Relaxed crystal structures

Sc2AuIn (P4/mmm), relaxed in r2SCAN:
{"group": "P4/mmm", "cell": {"a": 3.399, "c": 7.253}, "sites": [["Sc", "2g", 0, 0, 0.2292], ["Au", "1c", 0.5, 0.5, 0], ["In", "1d", 0.5, 0.5, 0.5]]}

Au2In3Sn (Pn-3m), relaxed in r2SCAN:
{"group": "Pn-3m", "origin": 2, "cell": {"a": 6.608}, "sites": [["Au", "4b", 0, 0, 0], ["Sn", "2a", 0.25, 0.25, 0.25], ["In", "6d", 0.25, 0.75, 0.75]]}

PdAu17In36 (P4/mmm), relaxed in r2SCAN:
{"group": "P4/mmm", "cell": {"a": 13.89, "c": 6.571}, "sites": [["Pd", "1a", 0, 0, 0], ["Au", "4l", 0.3325, 0, 0], ["Au", "4j", 0.333, 0.333, 0], ["Au", "4k", 0.1658, 0.1658, 0.5], ["Au", "4o", 0.1664, 0.5, 0.5], ["Au", "1d", 0.5, 0.5, 0.5], ["In", "8s", 0.1628, 0, 0.245], ["In", "4i", 0, 0.5, 0.2491], ["In", "16u", 0.166, 0.3326, 0.2505], ["In", "8t", 0.333, 0.5, 0.2497]]}

PdAu17In36H (Pmm2), no spin, relaxed in r2SCAN:
{"group": "Pmm2", "cell": {"a": 13.895, "b": 6.599, "c": 13.947}, "sites": [["Pd", "1a", 0, 0, 0.0001], ["Au", "1a", 0, 0, 0.3335], ["Au", "1a", 0, 0, 0.667], ["Au", "2e", 0.3306, 0, 0.0007], ["Au", "2e", 0.3313, 0, 0.3307], ["Au", "2e", 0.3315, 0, 0.6655], ["Au", "2f", 0.1643, 0.5, 0.1662], ["Au", "2f", 0.1643, 0.5, 0.8336], ["Au", "2f", 0.167, 0.5, 0.5], ["Au", "1d", 0.5, 0.5, 0.1657], ["Au", "1d", 0.5, 0.5, 0.8426], ["Au", "1d", 0.5, 0.5, 0.4867], ["In", "2g", 0, 0.2432, 0.1635], ["In", "2g", 0, 0.243, 0.8368], ["In", "4i", 0.1614, 0.2466, 0.0003], ["In", "2g", 0, 0.2493, 0.5001], ["In", "2h", 0.5, 0.2448, 0.0029], ["In", "4i", 0.1655, 0.2516, 0.3327], ["In", "4i", 0.1661, 0.2514, 0.667], ["In", "4i", 0.3312, 0.2516, 0.1655], ["In", "4i", 0.3303, 0.2505, 0.8358], ["In", "4i", 0.3331, 0.2472, 0.498], ["In", "2h", 0.5, 0.2448, 0.3284], ["In", "2h", 0.5, 0.2337, 0.6825], ["H", "1d", 0.5, 0.5, 0.6119]]}

Au2InAl2Sn (P-4m2), relaxed in r2SCAN:
{"group": "P-4m2", "cell": {"a": 4.461, "c": 6.33}, "sites": [["Al", "1a", 0, 0, 0], ["Al", "1b", 0.5, 0.5, 0], ["Sn", "1c", 0.5, 0.5, 0.5], ["In", "1d", 0, 0, 0.5], ["Au", "2g", 0, 0.5, 0.2108]]}

Au8Al16H (Imm2), no spin, relaxed in r2SCAN:
{"group": "Imm2", "cell": {"a": 8.516, "b": 12.115, "c": 8.518}, "sites": [["Au", "2a", 0, 0, 0.98], ["Au", "2a", 0, 0, 0.4969], ["Au", "2b", 0, 0.5, -0.0136], ["Au", "2b", 0, 0.5, 0.487], ["Au", "8e", 0.251, 0.2495, 0.2374], ["Al", "4d", 0, 0.139, 0.2567], ["Al", "4d", 0, 0.1277, 0.7398], ["Al", "4d", 0, 0.3774, 0.2371], ["Al", "4d", 0, 0.3757, 0.7366], ["Al", "8e", 0.2522, 0.1264, -0.0136], ["Al", "8e", 0.2509, 0.1246, 0.4894], ["H", "2a", 0, 0, 0.188]]}

Au2InGaAlSn (P-4m2), relaxed in r2SCAN:
{"group": "P-4m2", "cell": {"a": 4.465, "c": 6.405}, "sites": [["Ga", "1a", 0, 0, 0], ["Al", "1b", 0.5, 0.5, 0], ["Sn", "1c", 0.5, 0.5, 0.5], ["In", "1d", 0, 0, 0.5], ["Au", "2g", 0, 0.5, 0.2139]]}

Au2InAl2Sn (P-4m2), relaxed in BEEF-vdW:
{"group": "P-4m2", "cell": {"a": 4.535, "c": 6.556}, "sites": [["Al", "1a", 0, 0, 0], ["Al", "1b", 0.5, 0.5, 0], ["Sn", "1c", 0.5, 0.5, 0.5], ["In", "1d", 0, 0, 0.5], ["Au", "2g", 0, 0.5, 0.2033]]}

Au4In7Bi (P-43m), relaxed in r2SCAN:
{"group": "P-43m", "cell": {"a": 6.646}, "sites": [["Bi", "1a", 0, 0, 0], ["In", "1b", 0.5, 0.5, 0.5], ["In", "3c", 0, 0.5, 0.5], ["In", "3d", 0.5, 0, 0], ["Au", "4e", 0.2575, 0.2575, 0.2575]]}

MgAu2InSn2 (P-4m2), relaxed in r2SCAN:
{"group": "P-4m2", "cell": {"a": 4.601, "c": 6.576}, "sites": [["Mg", "1a", 0, 0, 0], ["Sn", "1b", 0.5, 0.5, 0], ["In", "1c", 0.5, 0.5, 0.5], ["Sn", "1d", 0, 0, 0.5], ["Au", "2g", 0, 0.5, 0.2406]]}

Sc2Au2InSn (P-4m2), relaxed in r2SCAN:
{"group": "P-4m2", "cell": {"a": 4.567, "c": 6.529}, "sites": [["Sc", "1a", 0, 0, 0], ["Sn", "1b", 0.5, 0.5, 0], ["Sc", "1c", 0.5, 0.5, 0.5], ["In", "1d", 0, 0, 0.5], ["Au", "2g", 0, 0.5, 0.2497]]}

Au2InAl2Sn (Cmc21), relaxed in r2SCAN:
{"group": "Cmc2_1", "cell": {"a": 11.732, "b": 6.406, "c": 6.441}, "sites": [["Au", "8b", 0.1404, 0.7517, 0], ["Al", "8b", 0.2502, 0.0009, 0.2506], ["In", "4a", 0, 0.0911, 0.1613], ["Sn", "4a", 0, 0.4061, 0.8424]]}

Au2InAl2Sn (P4/nmm), relaxed in r2SCAN:
{"group": "P4/nmm", "origin": 1, "cell": {"a": 4.472, "c": 12.609}, "sites": [["In", "2a", 0, 0, 0], ["Sn", "2b", 0, 0, 0.5], ["Al", "4f", 0, 0, 0.2466], ["Au", "2c", 0, 0.5, 0.1434], ["Au", "2c", 0, 0.5, 0.6463]]}
